Relaxed point defects in Al5Se3As3 (Pmc21)

Each is one defect in a periodic cell, named by the atoms that it adds and removes. Nearby atoms may have rearranged, and its site needn't be the most stable one. Unless it was free, the lattice is the bulk crystal's, which may come from another functional.

Ge in place of one As atom (Al30As17GeSe18, charge +1), relaxed in r2SCAN+rVV10:
66
Lattice="0 6.8695 -6.4917 11.7778 0 -6.4917 0 -6.8695 -12.9834" pbc="T T T"
Se 11.577 1.055 -23.502
Al 7.845 -1.131 -22.694
As 3.843 -1.133 -20.284
Se 9.918 -4.578 -20.211
As 7.93 -1.11 -20.242
Se 9.894 2.283 -20.192
Al 5.876 -2.214 -19.482
Al 7.864 1.201 -19.457
Al 9.896 -2.306 -19.388
Ge 3.85 1.488 -17.123
As 7.826 -5.667 -17.009
Se 1.792 -2.24 -16.979
As 5.788 -2.121 -17.025
As 7.952 1.174 -17.008
Se 9.873 -2.273 -16.941
Se 11.765 1.128 -16.931
Al 5.799 -4.498 -16.249
Al 7.878 -1.118 -16.193
Al 5.972 2.322 -16.165
Al 9.939 2.342 -16.161
Al 9.808 -4.552 -16.131
Al 3.719 -1.096 -16.135
Al 1.605 1.819 -15.852
Se 1.781 -4.689 -13.84
As 5.873 -4.528 -13.81
Se 11.768 5.719 -13.771
As 3.853 -1.158 -13.704
As 7.951 -1.105 -13.749
As 5.877 2.307 -13.726
Se 9.898 2.315 -13.712
Se 0.072 -1.163 -13.497
Se 1.794 2.165 -13.509
Al 3.845 -5.676 -13.087
Al 1.899 -2.468 -12.978
Al 5.941 -2.247 -12.964
Al 9.946 -2.278 -12.925
Al 3.898 1.145 -12.89
Al 7.902 1.203 -12.942
Al 5.909 4.617 -12.946
Al 9.924 4.601 -12.893
Se 2.481 -3.053 -10.559
Se 11.7 1.22 -10.601
As 6.07 -2.262 -10.513
Se 10.021 -2.234 -10.475
As 3.831 1.052 -10.452
As 7.925 1.177 -10.496
As 5.872 4.549 -10.508
Se 1.867 4.569 -10.474
Se 9.885 4.662 -10.441
Al 4.048 -1.256 -9.655
Al 8.029 -1.117 -9.692
Al 5.87 2.235 -9.701
Al 9.894 2.362 -9.681
Al 3.872 5.703 -9.745
Al 1.843 2.273 -9.649
Se 0.037 -1.237 -7.365
As 5.876 2.329 -7.259
As 3.857 -1.169 -7.238
As 7.935 -1.112 -7.242
Se 1.845 2.279 -7.209
Al 3.869 1.177 -6.496
Al 7.887 1.206 -6.475
Al 1.845 4.592 -6.461
Al 1.849 -2.322 -6.424
As 3.822 1.153 -4.052
Al 1.803 2.288 -3.284

Ge in place of one As atom (Al30As17GeSe18, atomic moments summing to 0.5 μB), relaxed in r2SCAN+rVV10:
66
Lattice="0 6.8695 -6.4917 11.7778 0 -6.4917 0 -6.8695 -12.9834" pbc="T T T"
Se 11.698 1.138 -23.499
Al 7.879 -1.163 -22.694
As 3.849 -1.132 -20.263
Se 9.916 -4.586 -20.204
As 7.923 -1.125 -20.242
Se 9.908 2.282 -20.201
Al 5.878 -2.237 -19.467
Al 7.884 1.191 -19.451
Al 9.914 -2.291 -19.406
As 7.895 -5.712 -17.008
Se 1.831 -2.298 -16.964
Se 9.895 -2.266 -16.954
As 5.851 -2.25 -17.014
Ge 3.884 1.158 -17.023
As 7.953 1.151 -17
Al 5.859 -4.587 -16.223
Al 9.883 -4.558 -16.153
Al 7.882 -1.153 -16.198
Al 5.903 2.238 -16.193
Al 9.94 2.302 -16.159
Al 3.802 -1.178 -16.148
Al 1.793 2.165 -16.099
As 5.886 -4.554 -13.789
Se 1.837 -4.616 -13.74
Se 0.008 -1.164 -13.711
As 3.845 -1.158 -13.706
As 7.928 -1.127 -13.745
Se 1.839 2.239 -13.656
As 5.898 2.309 -13.742
Se 9.917 2.28 -13.707
Al 3.873 -5.68 -12.969
Al 5.901 -2.262 -12.954
Al 5.898 4.615 -12.961
Al 1.846 -2.34 -12.908
Al 9.926 -2.29 -12.916
Al 3.892 1.168 -12.947
Al 7.899 1.185 -12.947
Al 9.93 4.577 -12.913
Se 1.919 -2.401 -10.454
As 5.917 -2.31 -10.507
Se 9.937 -2.268 -10.464
Se 0.012 1.147 -10.483
As 3.857 1.115 -10.492
As 7.93 1.136 -10.498
Se 11.748 1.161 -10.52
Se 1.865 4.586 -10.465
As 5.889 4.554 -10.516
Se 9.904 4.612 -10.46
Al 3.898 -1.204 -9.705
Al 7.915 -1.176 -9.707
Al 5.891 2.243 -9.716
Al 1.867 2.289 -9.667
Al 9.913 2.313 -9.669
Al 3.885 5.687 -9.723
Se 0.013 -1.18 -7.269
As 3.855 -1.149 -7.255
As 7.934 -1.133 -7.255
As 5.885 2.312 -7.267
Se 0.007 5.704 -7.258
Se 1.863 2.27 -7.219
Al 3.879 1.171 -6.473
Al 7.895 1.184 -6.476
Al 1.858 -2.315 -6.421
Al 1.864 4.571 -6.432
As 3.841 1.134 -4.023
Al 1.832 2.275 -3.192

Ge in place of one As atom (Al60As35GeSe36, charge -1), relaxed in r2SCAN+rVV10:
132
Lattice="11.7778 -6.8695 0 11.7778 6.8695 0 0 0 19.4751" pbc="T T T"
Al 5.888 -2.275 0.023
Al 15.663 1.145 0.039
Al 19.67 1.145 0.038
Al 3.901 1.168 0.034
Al 7.875 1.168 0.034
Al 9.918 -2.31 0.064
Al 13.643 -2.307 0.075
Al 17.666 -2.263 0.064
Al 9.912 4.563 0.075
Al 13.638 4.559 0.065
Se 11.781 -5.694 2.484
As 5.889 -2.309 2.468
Se 9.918 -2.264 2.511
Se 13.616 -2.26 2.515
Ge 17.667 -2.3 2.471
As 3.863 1.128 2.481
As 7.915 1.127 2.481
As 15.619 1.143 2.485
As 19.714 1.142 2.485
Se 11.774 1.176 2.484
Se 9.941 4.61 2.516
Se 13.639 4.606 2.511
Al 17.667 2.24 3.249
Al 9.92 -4.563 3.3
Al 13.648 -4.559 3.289
Al 3.88 -1.177 3.26
Al 7.898 -1.178 3.26
Al 15.688 -1.198 3.254
Al 19.646 -1.199 3.254
Al 5.889 2.294 3.25
Al 9.907 2.311 3.289
Al 13.635 2.306 3.3
As 3.855 -1.157 5.717
As 7.922 -1.158 5.717
Se 11.775 -1.193 5.738
As 15.62 -1.148 5.725
As 19.713 -1.149 5.725
As 5.889 2.277 5.716
As 17.666 2.282 5.705
Se 11.781 5.677 5.738
Se 9.904 -4.612 5.759
Se 13.659 -4.61 5.752
Se 9.895 2.26 5.752
Se 13.651 2.256 5.76
Al 5.888 -2.274 6.495
Al 17.666 -2.266 6.477
Al 3.891 1.158 6.514
Al 7.886 1.158 6.514
Al 15.663 1.153 6.516
Al 19.67 1.153 6.515
Al 9.913 -2.319 6.552
Al 13.643 -2.314 6.559
Al 9.913 4.557 6.558
Al 13.642 4.55 6.553
As 5.889 -2.304 8.948
As 17.667 -2.306 8.939
Se 11.774 -5.681 8.968
Se 9.902 -2.269 9.007
Se 13.649 -2.272 9.013
As 3.854 1.138 8.969
As 7.923 1.138 8.969
As 15.635 1.143 8.971
As 19.698 1.143 8.971
Se 11.781 1.189 8.968
Se 9.907 4.598 9.013
Se 13.654 4.599 9.007
Al 5.889 2.257 9.748
Al 9.913 -4.565 9.805
Al 13.64 -4.569 9.802
Al 3.89 -1.174 9.762
Al 7.888 -1.175 9.762
Al 15.67 -1.176 9.755
Al 19.664 -1.176 9.754
Al 9.916 2.301 9.802
Al 13.643 2.304 9.806
Al 17.667 2.258 9.755
As 3.858 -1.154 12.215
As 7.919 -1.154 12.215
Se 11.776 -1.203 12.212
As 15.635 -1.152 12.209
As 19.698 -1.152 12.209
As 5.889 2.292 12.199
As 17.666 2.294 12.203
Se 11.78 5.667 12.212
Se 9.902 -4.612 12.255
Se 13.651 -4.616 12.251
Se 9.903 2.254 12.25
Se 13.652 2.256 12.256
Al 5.888 -2.267 13.01
Al 13.641 -2.317 13.047
Al 17.666 -2.266 13.004
Al 3.888 1.16 13.011
Al 7.889 1.16 13.01
Al 15.666 1.161 13.012
Al 19.666 1.161 13.011
Al 9.914 4.554 13.047
Al 9.914 -2.314 13.055
Al 13.641 4.554 13.055
As 17.667 -2.299 15.448
Se 11.777 -5.675 15.457
As 5.889 -2.303 15.456
Se 9.904 -2.263 15.501
Se 13.651 -2.268 15.489
As 3.851 1.143 15.459
As 7.926 1.143 15.458
As 15.632 1.149 15.46
As 19.701 1.148 15.459
Se 11.778 1.194 15.457
Se 9.905 4.602 15.489
Se 13.653 4.605 15.5
Al 5.889 2.252 16.244
Al 9.919 -4.562 16.305
Al 13.637 -4.562 16.306
Al 3.888 -1.168 16.264
Al 7.89 -1.168 16.264
Al 15.66 -1.166 16.256
Al 19.673 -1.166 16.256
Al 9.918 2.308 16.305
Al 13.637 2.306 16.305
Al 17.667 2.253 16.259
Se 9.901 -4.611 18.746
Se 13.655 -4.613 18.747
As 3.86 -1.15 18.711
As 7.917 -1.15 18.711
Se 11.777 -1.21 18.683
As 15.634 -1.156 18.691
As 19.699 -1.156 18.691
As 5.889 2.3 18.674
Se 9.899 2.257 18.747
Se 13.653 2.257 18.747
As 17.666 2.282 18.702
Se 11.779 5.659 18.683
